Relaxed structures from a DFT study of Se on Si's site at the stacking fault (4,1) on (0001) in SiC (P63mc); 4H polytype

They can include metastable forms, forms that only their symmetry keeps from distorting, and reference structures, such as a clean host or a free molecule. Many lattices were held, and may come from another functional. Learned potentials proposed many of the starting structures, and made any amorphous part.

A periodic cell with the fault and a point defect at one site (108 C, 1 Se and 107 Si atoms), relaxed in r2SCAN:
216
Lattice="9.2277 -5.3276 0 0 10.6552 0 0 0 22.6585" pbc="T T T"
Si 4.613 -2.664 -0.001
Si 7.69 -2.664 0
Si 0 0 0
Si 3.075 0 0
Si 6.151 0 -0.002
Si 1.538 2.663 0
Si 4.614 2.664 -0.001
Si 7.69 2.664 0
Si 0 5.327 -0.001
Si 3.076 5.327 -0.002
Si 6.152 5.327 0
Si 1.538 7.991 0
C 4.613 -2.664 1.891
C 7.69 -2.664 1.893
C 0 0 1.894
C 3.076 0 1.893
C 6.152 0 1.89
C 1.538 2.663 1.893
C 4.615 2.664 1.891
C 7.69 2.663 1.893
C 0 5.326 1.891
C 3.076 5.327 1.89
C 6.152 5.327 1.893
C 1.538 7.991 1.893
Si 6.15 -3.551 2.513
Si 1.538 -0.889 2.515
Si 4.615 -0.888 2.513
Si 7.689 -0.888 2.513
Si 0 1.776 2.515
Si 3.077 1.776 2.513
Si 6.152 1.774 2.513
Si 1.539 4.44 2.513
Si 4.613 4.44 2.513
Si 7.689 4.439 2.515
Si 0 7.101 2.513
Si 3.076 7.102 2.513
C 6.149 -3.551 4.398
C 1.54 -0.889 4.404
C 4.616 -0.888 4.399
C 7.688 -0.887 4.399
C 0 1.777 4.404
C 3.079 1.777 4.398
C 6.151 1.773 4.399
C 1.54 4.441 4.399
C 4.611 4.44 4.399
C 7.688 4.438 4.404
C 0 7.1 4.398
C 3.076 7.1 4.399
Si 7.684 -4.437 5.027
Si 3.083 -1.781 5.025
Si 6.152 -1.776 5.032
Si 1.544 0.891 5.027
Si 4.614 0.887 5.032
Si 7.689 0.888 5.032
Si 6.145 3.547 5.025
Si 0 3.559 5.025
Si 3.075 3.551 5.031
Si 1.538 6.215 5.032
Si 4.614 6.214 5.032
Si 0 8.872 5.027
C 7.677 -4.433 6.919
C 3.088 -1.783 6.911
C 6.153 -1.776 6.928
C 1.55 0.895 6.92
C 4.613 0.886 6.928
C 7.688 0.889 6.928
C 6.14 3.544 6.911
C 0 3.565 6.911
C 3.074 3.552 6.928
C 1.539 6.216 6.928
C 4.614 6.214 6.928
C 0 8.865 6.919
Si 1.544 -0.892 7.512
Si 4.615 -0.889 7.549
Si 7.69 -0.887 7.549
Si 0 1.783 7.512
Si 6.15 1.775 7.549
Si 1.538 4.441 7.549
Si 4.612 4.438 7.549
Si 7.683 4.436 7.512
Si 3.077 7.102 7.549
Si 6.148 -3.55 7.551
Si 3.08 1.778 7.551
Si 0 7.099 7.551
C 6.155 -3.554 9.448
C 1.679 -0.97 9.413
C 4.625 -0.892 9.44
C 7.687 -0.876 9.44
C 3.072 1.773 9.448
C 6.143 1.768 9.44
C 0 1.938 9.413
C 4.602 4.436 9.44
C 7.549 4.358 9.413
C 1.54 4.451 9.44
C 0 7.108 9.448
C 3.085 7.095 9.44
Se 0 0 9.559
Si 4.612 -2.663 10.078
Si 7.661 -2.631 10.101
Si 3.119 0.008 10.101
Si 6.152 0 10.073
Si 7.675 2.622 10.101
Si 1.566 2.697 10.101
Si 4.615 2.664 10.077
Si 0 5.325 10.078
Si 3.076 5.327 10.072
Si 6.108 5.336 10.101
Si 1.552 7.949 10.101
C 4.612 -2.663 11.963
C 7.686 -2.664 11.971
C -0.001 0 12.044
C 3.077 0.003 11.971
C 6.151 0 11.962
C 1.541 2.664 11.97
C 4.615 2.665 11.963
C 7.691 2.661 11.971
C 0 5.326 11.963
C 3.076 5.328 11.962
C 6.149 5.331 11.971
C 1.536 7.988 11.971
Si 7.706 -4.449 12.592
Si 3.073 -1.774 12.591
Si 6.148 -1.777 12.596
Si 1.521 0.878 12.592
Si 4.614 0.891 12.596
Si 7.691 0.886 12.596
Si -0.001 3.549 12.591
Si 3.078 3.551 12.596
Si 6.154 3.553 12.591
Si 1.535 6.213 12.596
Si 4.613 6.218 12.596
Si -0.001 8.898 12.592
C 7.681 -4.435 14.487
C 3.074 -1.775 14.477
C 6.149 -1.774 14.48
C 1.546 0.893 14.488
C 4.615 0.89 14.48
C 7.689 0.885 14.48
C 0 3.55 14.477
C 3.078 3.553 14.48
C 6.152 3.553 14.477
C 1.537 6.213 14.48
C 4.611 6.218 14.48
C -0.001 8.869 14.488
Si 6.15 -3.551 15.112
Si 1.534 -0.886 15.108
Si 4.612 -0.886 15.109
Si 7.689 -0.89 15.109
Si -0.001 1.772 15.108
Si 3.076 1.777 15.112
Si 6.153 1.777 15.109
Si 1.538 4.438 15.109
Si 4.615 4.441 15.109
Si 7.693 4.442 15.108
Si -0.001 7.102 15.112
Si 3.073 7.105 15.109
C 6.148 -3.55 17.004
C 1.537 -0.888 17.001
C 4.612 -0.887 17.001
C 7.689 -0.889 17
C -0.001 1.776 17.001
C 3.078 1.778 17.004
C 6.153 1.776 17
C 1.538 4.439 17
C 4.614 4.441 17
C 7.689 4.44 17.001
C -0.001 7.1 17.004
C 3.074 7.104 17.001
Si 7.688 -4.439 17.628
Si 3.074 -1.775 17.628
Si 6.15 -1.775 17.629
Si 1.538 0.889 17.627
Si 4.614 0.889 17.629
Si 7.689 0.887 17.629
Si -0.001 3.551 17.628
Si 3.077 3.552 17.629
Si 6.152 3.553 17.628
Si 1.537 6.215 17.629
Si 4.613 6.217 17.629
Si -0.001 8.879 17.628
C 7.689 -4.439 19.521
C 3.076 -1.776 19.521
C 6.151 -1.775 19.521
C 1.538 0.888 19.52
C 4.614 0.888 19.521
C 7.689 0.888 19.521
C 0 3.552 19.52
C 3.076 3.552 19.521
C 6.151 3.552 19.52
C 1.538 6.215 19.521
C 4.613 6.216 19.521
C 0 8.879 19.521
Si 6.151 -3.552 20.143
Si 1.537 -0.888 20.143
Si 4.613 -0.888 20.143
Si 7.689 -0.888 20.143
Si 0 1.776 20.143
Si 3.075 1.776 20.143
Si 6.152 1.776 20.143
Si 1.538 4.44 20.143
Si 4.614 4.44 20.143
Si 7.69 4.44 20.143
Si 0 7.103 20.143
Si 3.075 7.104 20.143
C 6.151 -3.552 22.029
C 1.537 -0.888 22.029
C 4.613 -0.888 22.029
C 7.689 -0.889 22.029
C 0 1.775 22.029
C 3.076 1.776 22.029
C 6.152 1.776 22.029
C 1.538 4.439 22.029
C 4.614 4.44 22.029
C 7.69 4.44 22.03
C 0 7.103 22.03
C 3.075 7.103 22.029

A periodic cell with the fault and a point defect at one site (108 C, 1 Se and 107 Si atoms), relaxed in r2SCAN:
216
Lattice="9.2277 -5.3276 0 0 10.6552 0 0 0 22.6585" pbc="T T T"
Si 7.688 -2.665 0
Si 3.074 -0.001 0
Si 6.15 -0.001 -0.001
Si 9.226 -0.001 0
Si 1.536 2.663 0
Si 4.612 2.663 0
Si 7.688 2.662 0
Si 3.074 5.327 -0.001
Si 6.15 5.327 0
Si 9.226 5.327 0
Si 1.536 7.99 0
Si 4.612 7.99 0
C 7.688 -2.665 1.893
C 3.075 -0.001 1.893
C 6.151 -0.001 1.89
C 9.226 -0.001 1.891
C 1.537 2.663 1.893
C 4.612 2.662 1.892
C 7.688 2.662 1.891
C 3.075 5.326 1.89
C 6.15 5.327 1.891
C 9.226 5.326 1.892
C 1.537 7.99 1.892
C 4.613 7.99 1.891
Si 9.226 -3.553 2.515
Si 4.614 -0.889 2.514
Si 7.688 -0.888 2.514
Si 3.075 1.775 2.516
Si 6.151 1.774 2.515
Si 9.226 1.774 2.515
Si 1.538 4.439 2.514
Si 4.612 4.439 2.515
Si 7.687 4.438 2.513
Si 3.075 7.101 2.514
Si 6.15 7.102 2.515
Si 1.537 9.766 2.515
C 9.226 -3.552 4.403
C 4.616 -0.889 4.399
C 7.688 -0.888 4.4
C 3.075 1.775 4.403
C 6.151 1.773 4.4
C 9.226 1.774 4.401
C 1.538 4.441 4.399
C 4.612 4.439 4.4
C 7.686 4.437 4.397
C 3.076 7.101 4.4
C 6.15 7.102 4.401
C 1.537 9.765 4.403
Si 3.081 -1.779 5.025
Si 6.152 -1.778 5.033
Si 1.538 0.887 5.028
Si 4.614 0.886 5.033
Si 7.688 0.887 5.034
Si 6.148 3.549 5.032
Si 9.221 3.549 5.029
Si 0 3.557 5.025
Si 3.075 3.552 5.033
Si 1.537 6.216 5.033
Si 4.613 6.213 5.034
Si 7.685 6.21 5.029
C 3.087 -1.781 6.917
C 6.154 -1.778 6.926
C 1.534 0.885 6.928
C 4.614 0.885 6.925
C 7.688 0.888 6.927
C 6.148 3.549 6.918
C 9.22 3.549 6.921
C 0.002 3.563 6.916
C 3.074 3.552 6.925
C 1.538 6.218 6.926
C 4.614 6.213 6.927
C 7.684 6.21 6.921
Si 9.211 -3.544 7.5
Si 3.081 1.778 7.548
Si 1.537 9.748 7.5
Si 4.62 -0.888 7.554
Si 7.688 -0.885 7.551
Si 6.15 1.778 7.554
Si 9.226 1.776 7.553
Si 1.541 4.444 7.554
Si 4.615 4.436 7.554
Si 7.685 4.436 7.571
Si 3.078 7.1 7.551
Si 6.151 7.101 7.553
C 9.201 -3.404 9.371
C 4.632 -0.891 9.442
C 7.69 -0.877 9.44
C 3.085 1.781 9.43
C 6.15 1.769 9.442
C 9.221 1.772 9.44
C 4.608 4.441 9.442
C 7.635 4.408 9.421
C 1.545 4.457 9.442
C 3.085 7.098 9.44
C 6.145 7.1 9.44
C 1.653 9.67 9.372
Si 7.643 -2.639 10.067
Si 3.11 0.015 10.079
Si 6.156 0.006 10.068
Si 9.226 0 10.07
Si 1.568 2.686 10.079
Si 4.622 2.668 10.062
Si 7.687 2.679 10.062
Si 3.084 5.328 10.068
Si 6.163 5.318 10.062
Si 1.536 7.938 10.067
Si 4.613 7.99 10.07
Se 0.403 0.232 10.237
C 7.686 -2.669 11.956
C 3.085 -0.01 11.967
C 6.151 -0.003 11.958
C 9.223 -0.001 11.958
C 1.533 2.677 11.967
C 4.61 2.662 11.957
C 7.682 2.656 11.957
C 3.073 5.329 11.958
C 6.14 5.325 11.957
C 1.531 7.991 11.956
C 4.61 7.989 11.958
C 9.196 5.31 12.125
Si 6.143 -1.775 12.586
Si 9.225 -1.772 12.589
Si 1.565 0.904 12.596
Si 4.618 0.886 12.59
Si 7.685 0.883 12.582
Si 9.208 3.505 12.612
Si 3.076 3.557 12.59
Si 6.149 3.551 12.583
Si 1.534 6.208 12.586
Si 4.607 6.215 12.582
Si 7.639 6.222 12.612
Si 3.077 8.876 12.589
C 7.683 -4.435 14.489
C 6.148 -1.776 14.473
C 9.224 -1.777 14.475
C 1.546 0.893 14.488
C 4.614 0.89 14.476
C 7.688 0.886 14.473
C 3.077 3.552 14.476
C 6.151 3.552 14.473
C 1.536 6.213 14.473
C 4.611 6.216 14.473
C 0 8.872 14.489
C 3.073 8.877 14.475
Si 6.144 -3.548 15.113
Si 1.539 -0.887 15.108
Si 4.611 -0.887 15.104
Si 7.686 -0.889 15.105
Si 0.001 1.777 15.108
Si 3.08 1.779 15.113
Si 6.152 1.776 15.105
Si 9.227 1.768 15.113
Si 1.537 4.437 15.104
Si 4.613 4.441 15.105
Si 7.686 4.438 15.107
Si 3.073 7.102 15.105
C 9.226 -3.552 17
C 4.611 -0.888 16.997
C 7.687 -0.889 16.997
C 3.077 1.777 17.003
C 6.151 1.776 16.998
C 9.226 1.773 17.001
C 1.536 4.439 16.997
C 4.613 4.44 16.998
C 7.688 4.439 16.999
C 3.073 7.103 16.997
C 6.147 7.105 17.001
C 1.536 9.767 17
Si 6.149 -1.775 17.628
Si 9.226 -1.776 17.627
Si 1.537 0.888 17.628
Si 4.613 0.888 17.628
Si 7.687 0.886 17.628
Si 3.075 3.552 17.628
Si 6.15 3.552 17.627
Si 9.226 3.551 17.627
Si 1.536 6.214 17.628
Si 4.611 6.215 17.628
Si 7.687 6.216 17.627
Si 3.074 8.879 17.627
C 6.15 -1.776 19.519
C 9.226 -1.776 19.519
C 1.536 0.887 19.519
C 4.612 0.887 19.519
C 7.688 0.887 19.52
C 3.074 3.552 19.519
C 6.15 3.551 19.519
C 9.226 3.551 19.519
C 1.536 6.214 19.519
C 4.612 6.215 19.519
C 7.688 6.215 19.519
C 3.074 8.879 19.519
Si 9.226 -3.552 20.143
Si 4.612 -0.889 20.143
Si 7.688 -0.889 20.143
Si 3.074 1.775 20.143
Si 6.15 1.775 20.143
Si 9.226 1.775 20.142
Si 1.536 4.439 20.143
Si 4.612 4.439 20.143
Si 7.688 4.439 20.143
Si 3.074 7.103 20.143
Si 6.15 7.103 20.142
Si 1.536 9.767 20.143
C 9.226 -3.553 22.029
C 4.612 -0.889 22.028
C 7.688 -0.889 22.028
C 3.074 1.775 22.029
C 6.15 1.775 22.028
C 9.226 1.775 22.028
C 1.536 4.438 22.028
C 4.612 4.438 22.028
C 7.688 4.439 22.028
C 3.074 7.103 22.028
C 6.15 7.103 22.028
C 1.536 9.766 22.028

A periodic cell with the fault and a point defect at one site (108 C, 1 Se and 107 Si atoms), relaxed in r2SCAN:
216
Lattice="9.2277 -5.3276 0 0 10.6552 0 0 0 22.6585" pbc="T T T"
Si 4.613 -2.663 0
Si 7.689 -2.664 0
Si 0 0 -0.001
Si 3.076 0 0
Si 6.152 0 -0.002
Si 1.538 2.664 0
Si 4.614 2.664 0
Si 7.69 2.663 0
Si 0 5.327 0
Si 3.076 5.328 -0.002
Si 6.151 5.328 0
Si 1.537 7.991 0
C 4.613 -2.663 1.891
C 7.689 -2.663 1.891
C 0 0 1.891
C 3.077 0.001 1.891
C 6.152 0.001 1.888
C 1.539 2.665 1.891
C 4.615 2.665 1.891
C 7.69 2.663 1.892
C 0 5.327 1.891
C 3.077 5.328 1.888
C 6.151 5.329 1.892
C 1.538 7.991 1.891
Si 6.15 -3.55 2.509
Si 1.539 -0.888 2.507
Si 4.616 -0.886 2.508
Si 7.688 -0.886 2.508
Si 0 1.778 2.507
Si 3.079 1.778 2.509
Si 6.152 1.775 2.51
Si 1.541 4.441 2.508
Si 4.613 4.441 2.51
Si 7.689 4.44 2.508
Si 0 7.101 2.509
Si 3.076 7.102 2.509
C 6.15 -3.549 4.395
C 1.543 -0.889 4.393
C 4.62 -0.885 4.393
C 7.688 -0.884 4.393
C 0.001 1.781 4.393
C 3.081 1.779 4.394
C 6.152 1.773 4.395
C 1.543 4.444 4.393
C 4.612 4.442 4.395
C 7.688 4.439 4.393
C 0.001 7.1 4.395
C 3.078 7.1 4.393
Si 7.687 -4.436 5.011
Si 3.089 -1.781 5.01
Si 6.154 -1.774 5.027
Si 1.544 0.891 5.01
Si 4.615 0.888 5.027
Si 7.69 0.889 5.027
Si 6.145 3.548 5.015
Si 0.002 3.566 5.01
Si 3.077 3.553 5.027
Si 1.54 6.217 5.027
Si 4.615 6.215 5.027
Si 0.001 8.875 5.011
C 7.687 -4.435 6.9
C 3.097 -1.785 6.892
C 6.157 -1.775 6.924
C 1.545 0.892 6.899
C 4.615 0.887 6.925
C 7.69 0.891 6.924
C 6.14 3.545 6.901
C 0.003 3.575 6.892
C 3.076 3.553 6.925
C 1.542 6.219 6.924
C 4.617 6.214 6.924
C 0.002 8.874 6.9
Si 6.154 -3.551 7.544
Si 1.556 -0.898 7.471
Si 4.618 -0.889 7.545
Si 7.693 -0.885 7.546
Si 0.001 1.797 7.471
Si 3.077 1.776 7.543
Si 6.152 1.777 7.547
Si 1.539 4.444 7.545
Si 4.615 4.439 7.547
Si 7.682 4.435 7.48
Si 0.002 7.105 7.544
Si 3.081 7.105 7.546
C 9.224 -3.435 9.323
C 7.615 4.396 9.344
C 1.637 9.706 9.323
C 6.155 -3.552 9.438
C 4.621 -0.891 9.439
C 7.692 -0.881 9.44
C 3.074 1.774 9.437
C 6.15 1.778 9.441
C 1.539 4.447 9.439
C 4.615 4.436 9.441
C 0.001 7.106 9.438
C 3.083 7.102 9.44
Se 0.019 0.012 9.98
Si 4.615 -2.664 10.079
Si 7.669 -2.647 10.078
Si 3.101 0.008 10.077
Si 6.154 0.002 10.078
Si 7.691 2.641 10.083
Si 1.558 2.682 10.076
Si 4.614 2.664 10.079
Si 0.001 5.329 10.079
Si 3.079 5.328 10.078
Si 6.133 5.34 10.083
Si 1.542 7.965 10.078
C 7.69 -2.676 11.964
C 3.059 0 11.962
C 6.149 -0.001 11.964
C 9.226 -0.003 11.964
C 1.53 2.649 11.962
C 4.612 2.663 11.964
C 7.694 2.668 11.967
C 3.073 5.325 11.964
C 6.157 5.329 11.967
C 1.528 7.997 11.964
C 4.611 7.991 11.964
C 9.215 5.319 12.372
Si 6.151 -1.78 12.596
Si 9.224 -1.783 12.594
Si 4.606 0.887 12.594
Si 7.689 0.888 12.597
Si 3.071 3.545 12.594
Si 6.154 3.553 12.595
Si 1.534 6.216 12.596
Si 4.614 6.215 12.597
Si 3.068 8.88 12.594
Si 1.526 0.881 12.667
Si 9.223 3.553 12.669
Si 7.688 6.21 12.669
C 6.144 -1.776 14.484
C 9.226 -1.782 14.482
C 1.567 0.905 14.544
C 4.614 0.89 14.482
C 7.689 0.881 14.484
C 9.226 3.509 14.547
C 3.078 3.551 14.482
C 6.154 3.553 14.483
C 1.534 6.209 14.484
C 4.608 6.218 14.484
C 7.652 6.236 14.547
C 3.07 8.88 14.482
Si 9.224 -3.556 15.131
Si 4.609 -0.886 15.112
Si 7.686 -0.894 15.112
Si 3.088 1.783 15.141
Si 6.154 1.775 15.112
Si 9.226 1.754 15.144
Si 1.538 4.434 15.112
Si 4.614 4.442 15.112
Si 7.691 4.441 15.13
Si 3.069 7.103 15.113
Si 6.132 7.113 15.144
Si 1.532 9.766 15.131
C 9.225 -3.551 17.02
C 4.61 -0.885 17.006
C 7.686 -0.893 17.006
C 3.086 1.782 17.026
C 6.154 1.775 17.006
C 9.226 1.759 17.028
C 1.538 4.435 17.006
C 4.614 4.442 17.006
C 7.686 4.438 17.019
C 3.07 7.102 17.007
C 6.136 7.11 17.028
C 1.537 9.765 17.02
Si 6.145 -1.774 17.64
Si 9.226 -1.777 17.637
Si 1.54 0.889 17.638
Si 4.617 0.889 17.639
Si 7.687 0.881 17.64
Si 9.226 3.546 17.638
Si 3.078 3.554 17.64
Si 6.15 3.551 17.636
Si 1.537 6.209 17.64
Si 4.607 6.217 17.64
Si 7.683 6.217 17.638
Si 3.074 8.878 17.637
C 6.15 -1.774 19.53
C 9.227 -1.774 19.528
C 1.538 0.888 19.529
C 4.615 0.887 19.529
C 7.686 0.886 19.53
C 3.075 3.553 19.529
C 6.149 3.55 19.528
C 9.227 3.55 19.53
C 1.539 6.214 19.53
C 4.611 6.214 19.53
C 7.688 6.216 19.53
C 3.077 8.878 19.528
Si 6.15 -3.552 20.147
Si 1.538 -0.889 20.147
Si 4.613 -0.888 20.149
Si 7.688 -0.888 20.149
Si -0.001 1.776 20.147
Si 3.076 1.776 20.147
Si 6.151 1.775 20.149
Si 9.227 1.774 20.147
Si 1.537 4.44 20.149
Si 4.612 4.439 20.149
Si 7.688 4.439 20.147
Si 3.075 7.102 20.149
C 6.151 -3.551 22.032
C 1.538 -0.888 22.032
C 4.613 -0.888 22.033
C 7.689 -0.888 22.033
C 0 1.776 22.032
C 3.076 1.776 22.032
C 6.151 1.776 22.033
C 1.537 4.439 22.033
C 4.614 4.44 22.033
C 7.689 4.439 22.033
C -0.001 7.103 22.032
C 3.075 7.104 22.033

A periodic cell with the fault and a point defect at one site (108 C, 1 Se and 107 Si atoms), relaxed in r2SCAN:
216
Lattice="9.2277 -5.3276 0 0 10.6552 0 0 0 22.6585" pbc="T T T"
Si 7.686 -2.667 0.001
Si 3.072 -0.003 0
Si 6.147 -0.005 -0.002
Si 9.223 -0.002 0
Si 1.533 2.661 0
Si 4.609 2.661 -0.001
Si 7.686 2.661 0
Si 3.07 5.325 -0.002
Si 6.148 5.325 0
Si 9.224 5.325 0.001
Si 1.534 7.989 0.001
Si 4.61 7.988 0
C 7.683 -2.669 1.894
C 3.069 -0.005 1.893
C 6.144 -0.008 1.888
C 9.219 -0.004 1.892
C 1.53 2.66 1.893
C 4.606 2.659 1.89
C 7.683 2.659 1.891
C 3.065 5.324 1.888
C 6.144 5.323 1.891
C 9.22 5.323 1.894
C 1.531 7.988 1.894
C 4.607 7.986 1.892
Si 9.22 -3.557 2.518
Si 4.607 -0.894 2.515
Si 7.681 -0.893 2.516
Si 3.068 1.771 2.515
Si 6.144 1.767 2.509
Si 9.219 1.772 2.517
Si 1.529 4.436 2.515
Si 4.602 4.437 2.509
Si 7.681 4.434 2.516
Si 3.068 7.098 2.516
Si 6.145 7.098 2.517
Si 1.53 9.762 2.518
C 9.217 -3.558 4.406
C 4.604 -0.897 4.401
C 7.678 -0.893 4.402
C 3.065 1.77 4.402
C 6.139 1.76 4.389
C 9.217 1.772 4.405
C 1.525 4.436 4.401
C 4.594 4.437 4.389
C 7.673 4.43 4.402
C 3.066 7.096 4.402
C 6.142 7.096 4.405
C 1.527 9.761 4.406
Si 6.142 -1.783 5.035
Si 9.216 -1.779 5.03
Si 1.529 0.883 5.031
Si 4.602 0.878 5.031
Si 7.677 0.883 5.033
Si 3.061 3.547 5.031
Si 6.122 3.535 5.011
Si 9.212 3.547 5.038
Si 1.526 6.211 5.035
Si 4.604 6.207 5.033
Si 7.677 6.204 5.038
Si 3.067 8.87 5.03
C 6.143 -1.785 6.928
C 9.215 -1.775 6.926
C 1.53 0.884 6.931
C 4.597 0.871 6.923
C 7.677 0.884 6.928
C 3.053 3.546 6.923
C 6.1 3.522 6.875
C 9.208 3.552 6.937
C 1.526 6.213 6.928
C 4.604 6.207 6.928
C 7.68 6.199 6.937
C 3.069 8.869 6.926
Si 9.219 -3.551 7.522
Si 6.128 1.763 7.55
Si 4.59 4.426 7.55
Si 7.619 4.399 7.534
Si 1.534 9.761 7.522
Si 4.609 -0.898 7.556
Si 7.676 -0.89 7.551
Si 3.073 1.775 7.554
Si 9.215 1.774 7.556
Si 1.526 4.441 7.556
Si 3.067 7.094 7.551
Si 6.144 7.094 7.556
C 7.373 4.257 9.322
C 1.676 -0.91 9.427
C 4.63 -0.909 9.444
C 7.69 -0.89 9.439
C 6.119 1.718 9.437
C 3.084 1.781 9.442
C 9.216 1.785 9.443
C 0.049 1.908 9.427
C 4.547 4.441 9.437
C 1.527 4.465 9.444
C 3.074 7.106 9.439
C 6.153 7.09 9.443
Si 7.633 2.632 10.048
Si 6.095 5.295 10.048
Si 7.667 -2.647 10.076
Se 0.077 0.046 10.093
Si 3.139 0.02 10.085
Si 6.149 -0.024 10.068
Si 9.219 0.006 10.07
Si 1.586 2.71 10.085
Si 4.619 2.667 10.06
Si 3.054 5.338 10.068
Si 1.54 7.965 10.076
Si 4.614 7.982 10.07
C 7.694 2.669 11.95
C 6.159 5.329 11.949
C 4.62 -2.663 11.958
C 7.698 -2.661 11.958
C 3.103 0.008 11.968
C 6.162 -0.001 11.958
C 1.558 2.683 11.968
C 4.624 2.67 11.956
C 0.004 5.333 11.958
C 3.08 5.338 11.958
C 1.544 7.998 11.958
C 0.058 0.034 12.083
Si 7.672 -4.423 12.597
Si 3.09 -1.769 12.586
Si 6.154 -1.771 12.586
Si 1.599 0.923 12.617
Si 4.636 0.896 12.591
Si 7.696 0.893 12.581
Si 0.012 3.561 12.586
Si 3.094 3.568 12.591
Si 6.161 3.557 12.58
Si 1.542 6.216 12.586
Si 4.621 6.219 12.581
Si 0.005 8.857 12.596
C 7.696 -4.437 14.476
C 3.081 -1.772 14.472
C 6.157 -1.774 14.473
C 1.562 0.902 14.494
C 4.625 0.894 14.477
C 7.696 0.891 14.471
C 0.006 3.555 14.472
C 3.087 3.559 14.477
C 6.158 3.555 14.471
C 1.543 6.22 14.473
C 4.62 6.219 14.471
C 0.005 8.884 14.476
Si 6.154 -3.547 15.106
Si 1.548 -0.882 15.105
Si 4.62 -0.883 15.103
Si 7.695 -0.884 15.103
Si 0.01 1.782 15.105
Si 3.096 1.787 15.118
Si 6.16 1.781 15.105
Si 1.545 4.443 15.103
Si 4.622 4.445 15.105
Si 7.692 4.441 15.104
Si 0.005 7.103 15.106
Si 3.081 7.106 15.103
C 6.155 -3.55 16.996
C 1.541 -0.886 16.996
C 4.617 -0.886 16.995
C 7.693 -0.886 16.995
C 0.003 1.778 16.996
C 3.084 1.78 17.005
C 6.157 1.778 16.997
C 1.541 4.441 16.995
C 4.618 4.442 16.997
C 7.693 4.441 16.995
C 0.003 7.105 16.996
C 3.079 7.105 16.995
Si 7.693 -4.438 17.625
Si 3.079 -1.775 17.625
Si 6.154 -1.774 17.625
Si 1.542 0.89 17.626
Si 4.619 0.889 17.628
Si 7.693 0.889 17.626
Si 0.003 3.553 17.625
Si 3.08 3.556 17.629
Si 6.155 3.553 17.626
Si 1.541 6.217 17.625
Si 4.616 6.217 17.626
Si 0.003 8.881 17.625
C 7.69 -4.44 19.517
C 3.075 -1.776 19.517
C 6.152 -1.777 19.517
C 1.538 0.887 19.518
C 4.615 0.887 19.519
C 7.69 0.887 19.518
C 0 3.551 19.517
C 3.076 3.552 19.519
C 6.152 3.551 19.518
C 1.538 6.215 19.517
C 4.614 6.215 19.518
C 0 8.879 19.517
Si 4.613 -0.89 20.142
Si 7.689 -0.889 20.141
Si -0.001 1.775 20.142
Si 3.075 1.775 20.142
Si 6.152 1.775 20.142
Si 1.536 4.439 20.142
Si 4.613 4.439 20.142
Si 7.689 4.439 20.142
Si -0.001 7.103 20.142
Si 3.075 7.103 20.141
Si 6.151 7.103 20.142
Si 1.537 9.766 20.142
C 9.224 -3.554 22.028
C 4.61 -0.891 22.027
C 7.687 -0.891 22.027
C 3.072 1.773 22.028
C 6.149 1.773 22.028
C 9.225 1.774 22.028
C 1.533 4.437 22.027
C 4.61 4.438 22.028
C 7.687 4.437 22.028
C 3.072 7.102 22.027
C 6.149 7.101 22.028
C 1.534 9.765 22.028
